Relaxed point defects in InAl2As3 (Cc)

Each is one defect in a periodic cell, named by the atoms that it adds and removes. Nearby atoms may have rearranged, and its site needn't be the most stable one. Unless it was free, the lattice is the bulk crystal's, which may come from another functional.

C in place of one As atom (Al16As23CIn8, charge +1), loosely relaxed in r2SCAN+rVV10:
48
Lattice="-5.8972 6.152 6.688 -5.8972 -6.152 6.688 8.29 6.152 6.6902" pbc="T T T"
As -0.025 1.244 2.607
In -1.154 -1.08 3.293
As -1.021 3.325 5.604
As -4.599 -2.933 5.879
As -1.083 -1.149 5.908
As -4.755 0.987 5.879
As 2.463 5.025 5.909
As -4.637 5.008 5.979
In -2.219 1.148 6.491
Al 1.201 3.058 6.64
In -5.845 -5.1 6.703
Al -5.846 3.03 6.713
Al -2.291 5.14 6.656
Al 4.798 5.145 6.683
Al -5.59 -1.013 7.01
C -6.749 -1.035 8.63
As -2.241 -3.314 9.044
As 4.64 5.133 9.139
As -2.28 1.222 9.158
As -5.88 2.824 9.152
As 1.247 2.967 9.178
As -2.509 5.136 9.167
As 1.247 7.287 9.299
Al -7.111 -2.712 9.708
Al -7.123 0.667 9.69
In -0.015 5.119 9.933
In -3.124 -1.074 10.019
Al -3.597 3.084 10.039
Al -3.609 7.195 10.031
Al 0.01 1.03 10.055
Al 3.542 3.179 10.11
Al 3.551 7.092 10.123
As -7.091 0.919 12.277
As -0.04 1.039 12.51
As -3.38 3.241 12.507
As -3.591 7.162 12.498
As 0.132 9.351 12.516
Al -8.156 2.955 13.221
In -4.681 1.08 13.312
Al -4.682 5.133 13.378
Al -1.136 2.994 13.535
As 0.276 5.038 13.461
In -1.16 7.271 13.48
As -4.834 5.147 15.839
As -1.185 2.885 15.964
As -1.206 7.335 16.079
Al -5.868 3.111 16.744
In -2.372 5.09 16.735

C in place of one As atom (Al16As23CIn8, atomic moments summing to 0.5 μB), loosely relaxed in r2SCAN+rVV10:
48
Lattice="-5.8972 6.152 6.688 -5.8972 -6.152 6.688 8.29 6.152 6.6902" pbc="T T T"
C 0.697 1.852 2.41
In -0.964 -0.907 3.331
As -4.751 -2.901 5.702
As -1.063 3.164 5.686
As -4.775 1.05 5.798
As 2.443 4.989 5.944
As -1.144 -1.219 5.994
As -4.72 5.074 6.026
Al -2.524 -3.159 6.618
Al -2.362 5.057 6.643
Al -5.887 -0.96 6.676
In -2.278 1.045 6.679
Al -5.862 3.036 6.738
Al 1.174 3.011 6.663
Al 4.76 5.18 6.709
In -5.768 -4.959 7.016
As -3.153 -3.425 9.006
As -6.041 -0.889 9.124
As 1.241 2.98 9.121
As -2.505 5.076 9.124
As -5.804 2.922 9.19
As 4.76 5.15 9.161
As -2.199 1.082 9.311
As 1.262 7.246 9.272
Al -6.656 -3.157 9.869
In -3.573 -1.025 10.003
Al -7.155 1.063 10.047
Al -3.489 3.019 10.038
Al 3.541 3.161 9.972
Al 3.649 7.173 10.031
Al 0.118 1.025 10.116
In -0.045 5.083 10.051
Al -3.995 6.806 10.088
Al 0.334 9.245 10.224
As -7.214 0.991 12.503
As -3.42 3.164 12.517
As -3.714 7.064 12.514
As 0.069 1.01 12.586
As 0.066 4.994 12.646
As 0.065 9.318 12.608
In -4.718 1.033 13.325
Al -1.12 2.993 13.418
Al -4.733 5.032 13.436
In -1.222 7.136 13.356
As -0.878 2.883 15.873
As -4.748 5.106 15.89
As -1.18 7.294 15.969
In -2.205 5.017 16.782

C in place of one As atom (Al32As47CIn16, charge -1), relaxed in r2SCAN+rVV10:
96
Lattice="4.7007 0 -13.3771 -14.1872 0 -0.0022 -7.0936 12.304 -0.0011" pbc="T T T"
Al -5.934 3.028 -13.376
In -13.029 7.211 -13.367
Al -5.93 11.284 -13.376
In -9.504 1.094 -13.308
Al 1.176 3.028 -13.317
Al -9.489 5.097 -13.327
As -5.877 2.941 -10.91
As -9.617 5.076 -10.854
As -2.487 5.138 -10.929
As -9.404 9.086 -10.926
As -2.31 9.108 -10.917
As -13.129 11.291 -10.93
As -6.026 11.307 -10.92
As -2.331 1.138 -10.766
As 1.32 2.943 -10.831
As -12.972 7.272 -10.76
As -5.878 7.294 -10.772
As -9.468 1.208 -10.689
Al -7.129 1.006 -10.028
Al 0.001 1.043 -10.019
Al -3.57 3.116 -10.038
In -7.123 5.102 -10.031
In -0.016 5.053 -10.016
Al -10.631 7.151 -10.03
Al -3.551 7.172 -10.039
Al -14.189 9.26 -10.039
Al -7.099 9.282 -10.043
In -10.651 11.233 -10.036
In -3.541 11.26 -10.015
Al -10.629 3.141 -9.595
As -0.035 1.035 -7.563
As -7.309 1.074 -7.578
C -10.569 3.233 -7.587
As -3.507 3.202 -7.568
As -10.765 7.061 -7.58
As -3.661 7.165 -7.574
As -14.131 9.349 -7.569
As -7.04 9.362 -7.574
As -14.048 4.959 -7.414
As -7.142 4.951 -7.425
As -10.617 11.159 -7.42
As -17.728 11.26 -7.406
Al -8.694 3.073 -6.87
Al -11.601 4.795 -6.862
In -11.654 1.383 -6.828
In -4.816 1.072 -6.703
Al -1.181 3.029 -6.708
Al -4.793 5.12 -6.711
In -15.331 7.157 -6.704
In -8.285 7.203 -6.723
Al -11.815 9.12 -6.703
Al -4.725 9.23 -6.696
Al -15.387 11.294 -6.721
Al -8.258 11.318 -6.702
As -11.909 5.083 -4.355
As -8.263 2.945 -4.345
As -15.484 11.294 -4.25
As -11.772 1.167 -4.175
As -1.121 2.944 -4.227
As -4.852 5.133 -4.245
As -11.765 9.067 -4.228
As -4.673 9.108 -4.223
As -8.394 11.295 -4.24
As -4.701 1.137 -4.085
As -15.327 7.275 -4.088
As -8.246 7.277 -4.095
Al -9.466 1.04 -3.379
Al -12.987 3.118 -3.359
Al -5.964 3.113 -3.388
In -9.476 5.058 -3.358
Al -12.985 7.097 -3.394
Al -5.92 7.169 -3.365
Al -16.547 9.268 -3.361
Al -9.456 9.262 -3.357
In -13.011 11.224 -3.361
In -5.903 11.286 -3.378
Al -2.369 1.024 -3.345
In -2.379 5.075 -3.339
As -9.559 1.015 -0.913
As -2.474 1.015 -0.88
As -12.94 3.198 -0.882
As -5.837 3.2 -0.888
As -13.111 7.117 -0.905
As -6.013 7.17 -0.901
As -16.484 9.355 -0.889
As -9.39 9.355 -0.886
As -16.508 5.003 -0.725
As -9.408 5.005 -0.742
As -20.06 11.205 -0.743
As -12.955 11.155 -0.746
In -7.09 1.058 -0.002
Al -7.08 5.132 -0.012
In -10.637 7.206 -0.007
Al -14.172 9.163 -0.022
Al -7.079 9.199 -0.011
Al -17.725 11.293 -0.016

Mg in place of one In atom (Al32As48In15Mg, charge -1), relaxed in r2SCAN+rVV10:
96
Lattice="4.7007 0 -13.3771 -14.1872 0 -0.0022 -7.0936 12.304 -0.0011" pbc="T T T"
As -5.869 2.941 -10.918
As 1.235 2.948 -10.913
As -9.591 5.138 -10.932
As -2.491 5.143 -10.925
As -9.412 9.102 -10.912
As -2.325 9.106 -10.915
As -13.137 11.301 -10.93
As -6.031 11.293 -10.932
As -2.337 1.143 -10.769
As -9.432 1.156 -10.836
As -12.982 7.297 -10.77
As -5.89 7.292 -10.769
In -3.541 11.289 -10.053
Al -7.149 1.022 -10.044
Al -0.006 1.017 -10.043
Al -10.635 3.092 -10.035
Al -3.57 3.121 -10.039
In -7.117 5.084 -10.044
In -0.013 5.086 -10.037
Al -10.652 7.167 -10.046
Al -3.559 7.177 -10.042
Al -14.209 9.28 -10.042
Al -7.104 9.28 -10.037
In -10.668 11.247 -10.039
As -7.211 1.014 -7.581
As -0.117 1.015 -7.581
As -10.59 3.211 -7.565
As -3.489 3.206 -7.57
As -10.76 7.17 -7.585
As -3.668 7.166 -7.581
As -14.134 9.361 -7.57
As -7.04 9.361 -7.567
As -14.156 5.014 -7.425
As -7.061 5.012 -7.427
As -17.703 11.164 -7.437
As -10.603 11.169 -7.426
In -11.829 1.061 -6.68
In -4.745 1.064 -6.688
Al -8.287 3.031 -6.686
Al -1.188 3.031 -6.675
Al -11.827 5.14 -6.694
Al -4.734 5.133 -6.694
In -15.381 7.216 -6.688
In -8.286 7.214 -6.688
Al -11.829 9.191 -6.688
Al -4.735 9.19 -6.686
Al -15.38 11.292 -6.695
Al -8.278 11.292 -6.683
As -8.217 2.948 -4.219
As -1.115 2.937 -4.212
As -11.936 5.147 -4.242
As -4.837 5.141 -4.236
As -11.759 9.101 -4.222
As -4.669 9.103 -4.222
As -15.482 11.295 -4.237
As -8.382 11.303 -4.228
As -11.794 1.141 -4.073
As -4.689 1.144 -4.084
As -15.332 7.291 -4.078
As -8.238 7.294 -4.078
Al -9.467 1.018 -3.344
Al -2.373 1.018 -3.307
Al -12.998 3.132 -3.308
Al -5.913 3.12 -3.34
In -9.467 5.093 -3.337
In -2.362 5.08 -3.335
Al -13.003 7.172 -3.346
Al -5.907 7.17 -3.349
Al -16.554 9.273 -3.342
Al -9.452 9.282 -3.339
In -13.007 11.249 -3.341
In -5.914 11.239 -3.29
As -9.572 1.01 -0.888
As -2.431 1.009 -0.872
As -12.956 3.18 -0.867
As -5.841 3.206 -0.874
As -13.113 7.169 -0.89
As -6.018 7.156 -0.893
As -16.479 9.356 -0.877
As -9.385 9.362 -0.874
As -16.502 5.006 -0.728
As -9.408 5.013 -0.728
As -20.077 11.196 -0.701
As -12.958 11.163 -0.732
Mg -14.185 1.07 -0.022
In -7.097 1.061 -0.007
Al -10.667 3.04 -0.018
Al -3.529 2.999 -0.014
Al -14.156 5.114 -0.022
Al -7.085 5.132 -0.008
In -17.73 7.208 -0.009
In -10.635 7.22 -0.008
Al -14.181 9.186 -0.003
Al -7.061 9.199 -0.015
Al -17.757 11.274 -0.022
Al -10.623 11.318 -0.023

Hg in place of one In atom (Al16As24HgIn7, charge -1), relaxed in r2SCAN+rVV10:
48
Lattice="-5.8972 6.152 6.688 -5.8972 -6.152 6.688 8.29 6.152 6.6902" pbc="T T T"
As 0.06 1.149 2.587
In -1.149 -1.03 3.327
As -4.627 -2.923 5.803
As -4.825 1.005 5.795
As -1.092 3.205 5.821
As -1.114 -1.148 5.949
As 2.418 4.996 5.946
As -4.664 4.997 5.952
Al -5.883 -1.04 6.677
In -2.349 1.055 6.664
Al -5.876 3.042 6.678
Al 1.2 3.022 6.702
Al -2.365 5.117 6.687
Al 4.746 5.154 6.67
As -5.998 -1.021 9.141
As 4.658 5.138 9.13
As -2.273 -3.221 9.157
As -5.829 2.942 9.153
As 1.281 2.93 9.165
As -2.447 5.143 9.151
As -2.309 1.142 9.278
As 1.249 7.291 9.288
Al -7.056 -3.062 10.04
In -3.522 -1.069 10.016
Al -7.072 1.015 10.033
Al 0.007 1.015 10.049
Al -3.532 3.118 10.032
In 0.03 5.08 10.023
Al -3.55 7.171 10.042
Al 3.576 7.164 10.028
Al 3.585 3.128 10.055
As -7.172 1.004 12.493
As -0.082 1.008 12.477
As -3.455 3.212 12.502
As -3.602 7.16 12.502
As 0.101 9.364 12.501
As 0.076 4.995 12.638
Hg 2.415 1.076 13.322
In -4.696 1.055 13.359
Al -8.256 3.038 13.371
Al -1.149 3.004 13.366
Al -4.699 5.136 13.386
In -1.126 7.209 13.375
As -1.068 2.932 15.837
As -4.786 5.143 15.841
As -1.105 7.289 15.988
Al -5.872 3.119 16.724
In -2.308 5.069 16.741

Li in place of one In atom (Al16As24In7Li, charge -2), relaxed in r2SCAN+rVV10:
48
Lattice="-5.8972 6.152 6.688 -5.8972 -6.152 6.688 8.29 6.152 6.6902" pbc="T T T"
As 0.071 1.169 2.437
In -1.12 -0.975 3.293
Al -1.134 3.053 3.338
As -4.837 1.001 5.798
As -1.104 3.213 5.815
As -4.696 -3.079 5.854
As -1.119 -1.16 5.927
As 2.424 4.985 5.946
As -4.738 5.153 6.024
Al -5.845 -1.094 6.652
In -2.351 1.047 6.655
Al 1.193 3.017 6.709
Al -5.833 3.091 6.654
Al -2.417 5.119 6.666
Al 4.76 5.185 6.664
As -2.266 -3.224 9.142
As -5.997 -1.026 9.13
As -5.827 2.953 9.142
As -2.446 5.149 9.146
As 4.658 5.128 9.136
As 1.288 2.921 9.174
As -2.299 1.143 9.278
As 1.253 7.288 9.288
In -3.522 -1.074 10.009
Al -7.065 1.017 10.021
Al -3.533 3.121 10.028
In 0.029 5.072 10.028
Al -3.592 7.18 10.02
Al 3.586 7.162 10.029
Al 0.005 1.016 10.106
Al 3.597 3.124 10.11
As -7.167 1 12.485
As 0.02 1.002 12.532
As -3.448 3.216 12.505
As -3.603 7.158 12.492
As 0.111 9.37 12.504
As 0.084 4.984 12.645
Al -8.302 3.033 13.341
In -4.694 1.051 13.353
Li 2.346 1.078 13.353
Al -1.132 2.968 13.362
Al -4.704 5.136 13.392
In -1.114 7.208 13.37
As -1.073 2.948 15.849
As -4.78 5.152 15.851
As -1.103 7.288 15.982
Al -5.869 3.124 16.724
In -2.304 5.078 16.814

Mn in place of one In atom (Al16As24In7Mn, charge +4, atomic moments summing to 2.6 μB), relaxed in r2SCAN+rVV10:
48
Lattice="-5.8972 6.152 6.688 -5.8972 -6.152 6.688 8.29 6.152 6.6902" pbc="T T T"
As 0.065 1.151 2.453
In -1.147 -1.054 3.26
As -4.8 1.011 5.811
As -1.111 3.211 5.781
As -4.738 -3.07 5.888
As -1.129 -1.168 5.909
As 2.458 5.024 5.975
As -4.755 5.121 6.034
In -2.308 1.045 6.648
Al -5.864 -1.023 6.659
Al 1.193 3.043 6.67
Al -2.358 5.137 6.672
Al 4.809 5.115 6.698
As -5.809 2.945 9.15
As -2.275 -3.208 9.164
As -5.987 -1.002 9.151
As 1.266 2.958 9.158
As -2.444 5.129 9.153
As 4.637 5.115 9.191
As -2.275 1.131 9.305
As 1.252 7.283 9.326
Al -7.073 -3.029 9.982
In -3.508 -1.056 9.992
Al -7.061 1.03 10
Al 0.06 1.018 10.03
Al -3.518 3.097 10.022
In 0.03 5.087 10.013
Al -3.51 7.165 10.009
Al 3.594 7.169 10.017
Al 3.542 3.081 10.061
As -7.169 1.007 12.492
As 0.045 1.013 12.55
As -3.431 3.174 12.517
As -3.664 7.161 12.481
As 0.102 9.324 12.518
As 0.079 5.034 12.674
In -1.186 7.21 13.347
In -4.691 1.046 13.351
Mn 2.386 1.046 13.377
Al -8.271 3.016 13.37
Al -1.121 3.043 13.396
Al -4.685 5.114 13.362
Al 2.405 9.182 13.358
As -4.807 5.129 15.834
As -1.102 2.979 15.888
As -1.11 7.287 15.999
Al -5.877 3.117 16.718
In -2.355 5.13 16.741

Mn in place of one In atom (Al16As24In7Mn, charge +2, atomic moments summing to 3.7 μB), loosely relaxed in r2SCAN+rVV10:
48
Lattice="-5.8972 6.152 6.688 -5.8972 -6.152 6.688 8.29 6.152 6.6902" pbc="T T T"
As 0.074 1.156 2.445
In -1.129 -1.055 3.265
As -4.785 1.007 5.793
As -1.108 3.216 5.774
As -4.765 -3.041 5.905
As -1.136 -1.171 5.906
As 2.448 5.031 5.951
As -4.793 5.096 6.054
Al -5.878 -0.995 6.666
In -2.291 1.051 6.657
Al -5.884 2.999 6.678
Al 1.204 3.059 6.677
Al -2.38 5.131 6.674
Al 4.805 5.121 6.694
As -5.984 -0.983 9.14
As -2.442 5.124 9.146
As -2.268 -3.206 9.156
As -5.809 2.928 9.152
As 1.266 2.953 9.153
As 4.645 5.119 9.172
As -2.277 1.133 9.294
As 1.248 7.284 9.31
Al -7.052 -3.017 9.978
In -3.499 -1.057 10.002
Al -7.072 1.028 10.024
Al 0.058 1.017 10.03
Al -3.509 3.098 10.028
In 0.037 5.089 10.024
Al -3.502 7.166 10.004
Al 3.597 7.168 10.014
Al 3.547 3.093 10.079
As -7.184 1.003 12.495
As 0.054 1.01 12.532
As -3.426 3.177 12.504
As -3.674 7.16 12.475
As 0.094 9.323 12.514
As 0.061 5.037 12.658
Mn 2.402 1.048 13.366
In -4.692 1.054 13.361
Al -8.284 3.014 13.376
Al -1.107 3.035 13.397
Al -4.687 5.1 13.361
In -1.194 7.213 13.37
As -4.806 5.126 15.833
As -1.09 2.97 15.876
As -1.126 7.287 16.005
Al -5.868 3.107 16.73
In -2.347 5.109 16.764

Mn in place of one In atom (Al16As24In7Mn, atomic moments summing to 3.8 μB), loosely relaxed in r2SCAN+rVV10:
48
Lattice="-5.8972 6.152 6.688 -5.8972 -6.152 6.688 8.29 6.152 6.6902" pbc="T T T"
As 0.049 1.157 2.477
In -1.147 -1.042 3.286
As -4.805 1.001 5.812
As -1.098 3.193 5.79
As -4.699 -3.057 5.882
As -1.119 -1.142 5.918
As 2.424 5.001 5.95
As -4.731 5.113 6.027
Al -2.368 5.126 6.645
Al -5.875 -1.048 6.671
In -2.326 1.052 6.69
Al -5.87 3.045 6.67
Al 1.196 3.029 6.691
Al 4.746 5.131 6.702
As -2.255 -3.202 9.13
As -5.985 -1.004 9.133
As -5.81 2.94 9.143
As -2.431 5.127 9.119
As 1.277 2.929 9.167
As 4.641 5.121 9.172
As -2.28 1.136 9.32
As 1.255 7.29 9.294
Al -7.068 -3.034 9.998
In -3.514 -1.072 10.022
Al -7.069 1.023 10.013
Al -3.518 3.118 10.034
In 0.036 5.084 10.024
Al -3.519 7.171 9.961
Al 3.581 7.165 10.048
Al 0.042 1.017 10.094
Al 3.567 3.094 10.084
As -3.644 7.162 12.448
As -7.158 1.005 12.471
As -3.444 3.207 12.502
As 0.1 9.359 12.504
As 0.002 1.002 12.589
As 0.072 5.001 12.641
Al -8.261 3.027 13.341
In -1.155 7.208 13.335
Mn 2.377 1.049 13.371
In -4.688 1.057 13.364
Al -1.148 3.021 13.393
Al -4.697 5.13 13.369
As -4.792 5.149 15.844
As -1.097 2.959 15.872
As -1.112 7.292 15.964
Al -5.864 3.116 16.725
In -2.326 5.111 16.763

Mn in place of one In atom (Al16As24In7Mn, charge -2, atomic moments summing to 4.1 μB), relaxed in r2SCAN+rVV10:
48
Lattice="-5.8972 6.152 6.688 -5.8972 -6.152 6.688 8.29 6.152 6.6902" pbc="T T T"
As 0.085 1.17 2.507
In -1.137 -1.009 3.276
As -4.692 -3.031 5.847
As -4.832 0.998 5.814
As -1.084 3.221 5.811
As -1.107 -1.166 5.911
As 2.425 5.009 5.952
As -4.723 5.089 6.002
In -2.326 1.047 6.634
Mn -5.881 -5.095 6.695
Al 1.194 3.034 6.709
Al -5.875 3.055 6.675
Al -2.386 5.122 6.669
Al 4.766 5.175 6.659
As -2.269 -3.215 9.149
As -6.005 -1.015 9.138
As -2.452 5.139 9.146
As 4.65 5.134 9.139
As -5.818 2.936 9.154
As 1.282 2.924 9.17
As -2.293 1.142 9.277
As 1.26 7.298 9.302
Al -7.049 -3.067 10.023
In -3.528 -1.063 10.015
Al -7.083 1.02 10.017
Al -3.526 3.111 10.038
In 0.029 5.081 10.007
Al -3.547 7.174 10.036
Al 3.582 7.162 10.047
Al 0.009 1.016 10.083
Al 3.579 3.12 10.08
As -7.178 1.003 12.48
As 0.04 1.009 12.531
As -3.444 3.197 12.512
As -3.624 7.157 12.502
As 0.107 9.373 12.502
As 0.076 4.991 12.628
Al -8.275 3.035 13.349
In -1.125 7.211 13.345
In -4.722 1.057 13.372
Al -1.121 2.987 13.36
Al -4.711 5.12 13.388
Al 2.398 5.086 13.359
As -4.798 5.148 15.843
As -1.069 2.936 15.853
As -1.113 7.29 15.968
Al -5.873 3.124 16.723
In -2.323 5.076 16.767

Mn in place of one In atom (Al16As24In7Mn, charge -4, atomic moments summing to 3.6 μB), loosely relaxed in r2SCAN+rVV10:
48
Lattice="-5.8972 6.152 6.688 -5.8972 -6.152 6.688 8.29 6.152 6.6902" pbc="T T T"
As 0.062 1.174 2.481
In -1.156 -0.998 3.293
Al -1.158 3.077 3.357
As -4.692 -3.007 5.832
As -4.808 1.002 5.813
As -1.045 3.234 5.832
As -1.086 -1.183 5.938
As 2.454 5.018 5.943
As -4.72 5.079 5.988
Mn -5.822 -5.088 6.675
In -2.31 1.053 6.651
Al 1.227 3.045 6.718
Al -5.873 3.05 6.664
Al -2.404 5.119 6.671
Al 4.778 5.187 6.662
As -6.027 -1.02 9.126
As -2.481 5.137 9.137
As 4.641 5.132 9.133
As -2.263 -3.232 9.151
As -5.829 2.938 9.15
As 1.29 2.923 9.176
As -2.286 1.149 9.297
As 1.266 7.305 9.296
In -3.544 -1.07 9.994
Al -7.088 1.018 10.019
Al -3.55 3.111 10.041
In 0.004 5.084 9.999
Al -3.583 7.171 10.012
Al 3.575 7.163 10.042
Al 0.008 1.022 10.1
Al 3.568 3.124 10.08
As -7.202 1.001 12.479
As 0.095 1.007 12.548
As -3.407 3.203 12.508
As -3.632 7.159 12.483
As 0.108 9.368 12.507
As 0.075 4.992 12.635
In -4.727 1.069 13.347
Al 2.399 5.1 13.34
Al -8.303 3.024 13.366
Al -1.106 2.965 13.381
Al -4.687 5.113 13.381
In -1.151 7.212 13.364
As -4.818 5.15 15.835
As -1.053 2.924 15.86
As -1.113 7.287 15.988
Al -5.883 3.124 16.73
In -2.348 5.056 16.751

Mn in place of one In atom (Al16As24In7Mn, charge -3, atomic moments summing to 3.8 μB), loosely relaxed in r2SCAN+rVV10:
48
Lattice="-5.8972 6.152 6.688 -5.8972 -6.152 6.688 8.29 6.152 6.6902" pbc="T T T"
As 0.061 1.168 2.496
In -1.149 -1.014 3.294
As -4.69 -3.026 5.846
As -4.835 0.992 5.804
As -1.054 3.223 5.826
As -1.086 -1.161 5.931
As 2.432 5.023 5.941
As -4.713 5.07 6.004
In -2.335 1.053 6.643
Mn -5.843 -5.103 6.683
Al -2.384 -3.1 6.663
Al -5.88 3.044 6.669
Al 1.215 3.046 6.72
Al -2.379 5.114 6.665
Al 4.761 5.196 6.659
As -2.273 -3.221 9.149
As -6.011 -1.014 9.133
As -5.823 2.933 9.149
As -2.452 5.149 9.14
As 4.636 5.127 9.137
As 1.291 2.924 9.179
As -2.3 1.155 9.286
As 1.265 7.302 9.301
Al -7.049 -3.064 10.041
In -3.537 -1.064 9.996
Al -7.095 1.019 10.008
Al -3.539 3.132 10.037
In 0.023 5.086 10.001
Al -3.57 7.173 10.036
Al 3.579 7.163 10.033
Al 0.008 1.018 10.094
Al 3.578 3.105 10.087
As -7.202 1.008 12.47
As 0.088 1.004 12.538
As -3.425 3.203 12.505
As -3.625 7.162 12.499
As 0.101 9.378 12.502
As 0.065 4.977 12.628
In -1.129 7.21 13.341
In -4.73 1.071 13.368
Al -1.122 2.95 13.374
Al -4.695 5.117 13.382
Al 2.394 5.086 13.355
As -4.803 5.143 15.84
As -1.056 2.93 15.861
As -1.112 7.284 15.966
Al -5.882 3.119 16.724
In -2.328 5.075 16.772

Mn in place of one In atom (Al16As24In7Mn, charge -1, atomic moments summing to 4.4 μB), relaxed in r2SCAN+rVV10:
48
Lattice="-5.8972 6.152 6.688 -5.8972 -6.152 6.688 8.29 6.152 6.6902" pbc="T T T"
As 0.06 1.16 2.498
In -1.138 -1.018 3.305
As -4.684 -3.029 5.839
As -4.815 1.003 5.801
As -1.101 3.212 5.809
As -1.121 -1.158 5.928
As 2.426 4.996 5.944
As -4.719 5.096 5.996
Al -5.871 -1.055 6.669
In -2.334 1.051 6.667
Al 1.196 3.027 6.701
Al -5.863 3.055 6.671
Al -2.387 5.128 6.672
Al 4.756 5.154 6.68
As -2.267 -3.22 9.146
As -5.991 -1.016 9.137
As -5.82 2.943 9.148
As -2.443 5.143 9.142
As 4.655 5.132 9.146
As 1.281 2.929 9.166
As -2.294 1.142 9.287
As 1.254 7.29 9.29
Al -7.052 -3.063 10.025
In -3.516 -1.07 10.013
Al -7.071 1.018 10.022
Al -3.525 3.118 10.031
In 0.031 5.079 10.026
Al -3.558 7.173 10.019
Al 3.581 7.164 10.034
Al 0.017 1.015 10.076
Al 3.583 3.116 10.074
As -7.163 1.002 12.483
As -0.005 1.005 12.525
As -3.445 3.209 12.502
As -3.622 7.158 12.486
As 0.104 9.36 12.502
As 0.078 4.997 12.64
In -4.691 1.054 13.36
Mn 2.38 1.066 13.364
Al -8.276 3.026 13.355
Al -1.138 3.001 13.376
Al -4.703 5.128 13.385
In -1.139 7.208 13.361
As -4.787 5.144 15.844
As -1.078 2.947 15.854
As -1.105 7.29 15.974
Al -5.87 3.118 16.724
In -2.315 5.088 16.768

Mn in place of one In atom (Al16As24In7Mn, charge +1, atomic moments summing to 3.1 μB), loosely relaxed in r2SCAN+rVV10:
48
Lattice="-5.8972 6.152 6.688 -5.8972 -6.152 6.688 8.29 6.152 6.6902" pbc="T T T"
As 0.074 1.159 2.437
In -1.131 -1.057 3.272
As -4.777 1.003 5.801
As -1.107 3.221 5.778
As -4.769 -3.046 5.905
As -1.131 -1.173 5.906
As 2.449 5.028 5.939
As -4.797 5.104 6.046
Al -5.892 -0.995 6.681
In -2.29 1.051 6.672
Al -5.884 2.998 6.683
Al 1.204 3.061 6.679
Al -2.388 5.141 6.675
Al 4.788 5.117 6.71
As -2.263 -3.204 9.149
As -5.978 -0.982 9.137
As 1.269 2.949 9.149
As -2.438 5.124 9.136
As -5.802 2.925 9.15
As 4.649 5.121 9.179
As -2.266 1.134 9.3
As 1.253 7.289 9.298
Al -7.053 -3.012 9.984
In -3.502 -1.058 10.013
Al -7.078 1.026 10.027
Al 0.06 1.016 10.04
Al -3.504 3.102 10.032
In 0.035 5.092 10.025
Al -3.504 7.165 9.992
Al 3.584 7.165 10.037
Al 3.544 3.09 10.077
As -7.179 1.004 12.484
As 0.056 1.006 12.543
As -3.423 3.182 12.497
As -3.678 7.161 12.463
As 0.095 9.331 12.511
As 0.065 5.031 12.64
Mn 2.396 1.045 13.368
In -4.692 1.057 13.372
Al -8.285 3.008 13.375
Al -1.11 3.04 13.402
Al -4.693 5.099 13.363
In -1.196 7.209 13.355
As -4.8 5.128 15.833
As -1.086 2.96 15.877
As -1.121 7.29 15.985
Al -5.867 3.107 16.733
In -2.344 5.111 16.756

Ni in place of one In atom (Al16As24In7Ni, charge -1, atomic moments summing to 1.6 μB), loosely relaxed in r2SCAN+rVV10:
48
Lattice="-5.8972 6.152 6.688 -5.8972 -6.152 6.688 8.29 6.152 6.6902" pbc="T T T"
As 0.046 1.163 2.307
In -1.113 -0.991 3.267
As -4.785 1.004 5.811
As -1.107 3.22 5.778
As -4.787 -3.081 5.899
As -1.132 -1.179 5.903
As 2.462 5.019 5.95
As -4.81 5.139 6.051
Ni -5.805 -5.103 6.616
Al -2.43 -3.131 6.668
Al -5.879 -1.032 6.675
In -2.294 1.046 6.686
Al -5.869 3.034 6.679
Al 1.197 3.05 6.689
Al -2.431 5.125 6.665
Al 4.811 5.176 6.699
As -2.273 -3.215 9.144
As -5.991 -0.998 9.141
As -2.448 5.133 9.137
As -5.82 2.933 9.157
As 1.274 2.935 9.159
As 4.657 5.12 9.17
As -2.255 1.139 9.318
As 1.254 7.289 9.296
Al -7.036 -3.075 9.977
In -3.514 -1.062 10.017
Al -7.091 1.022 10.028
Al -3.52 3.105 10.036
In 0.024 5.083 10.029
Al -3.594 7.172 9.957
Al 3.59 7.162 10.04
Al 0.062 1.016 10.129
Al 3.558 3.106 10.106
As -3.676 7.159 12.443
As -7.19 1.002 12.49
As -3.419 3.19 12.507
As 0.094 9.345 12.509
As 0.183 1.013 12.61
As 0.066 5.019 12.645
In -4.704 1.053 13.364
Al -1.089 2.988 13.387
Al -4.707 5.109 13.376
In -1.192 7.211 13.354
As -4.794 5.142 15.841
As -1.084 2.959 15.869
As -1.13 7.289 15.979
Al -5.874 3.116 16.728
In -2.338 5.094 16.802

Ni in place of one In atom (Al16As24In7Ni, charge +1, atomic moments summing to 1.5 μB), loosely relaxed in r2SCAN+rVV10:
48
Lattice="-5.8972 6.152 6.688 -5.8972 -6.152 6.688 8.29 6.152 6.6902" pbc="T T T"
As 0.047 1.145 2.363
In -1.137 -1.042 3.271
As -4.801 1.006 5.831
As -1.114 3.209 5.774
As -4.782 -3.186 5.915
As -1.138 -1.164 5.912
As 2.452 5.026 5.955
As -4.811 5.248 6.059
Al -2.388 5.158 6.635
Al -5.875 -1.069 6.67
In -2.304 1.051 6.691
Al -5.872 3.077 6.677
Al 1.198 3.054 6.68
Al 4.791 5.136 6.726
As -2.265 -3.201 9.129
As -5.976 -1.008 9.13
As -5.798 2.945 9.145
As -2.44 5.122 9.111
As 1.273 2.94 9.159
As 4.637 5.11 9.204
As -2.26 1.131 9.332
As 1.252 7.289 9.305
Al -3.523 7.166 9.937
Al -7.061 -3.039 9.971
In -3.506 -1.066 10.022
Al -7.06 1.023 9.992
Al -3.505 3.109 10.036
In 0.033 5.088 10.02
Al 0.075 1.018 10.088
Al 3.552 3.065 10.089
Al 3.584 7.16 10.064
As -3.681 7.165 12.435
As -7.155 1.008 12.455
As -3.417 3.187 12.507
As 0.097 9.352 12.509
As 0.124 1.007 12.614
As 0.067 5.015 12.642
Al -8.291 2.996 13.342
In -1.182 7.209 13.322
Ni 2.355 1.048 13.403
In -4.685 1.06 13.377
Al -1.109 3.025 13.414
Al -4.693 5.11 13.358
As -4.795 5.139 15.841
As -1.104 2.963 15.898
As -1.111 7.287 15.961
Al -5.869 3.113 16.726
In -2.336 5.13 16.768
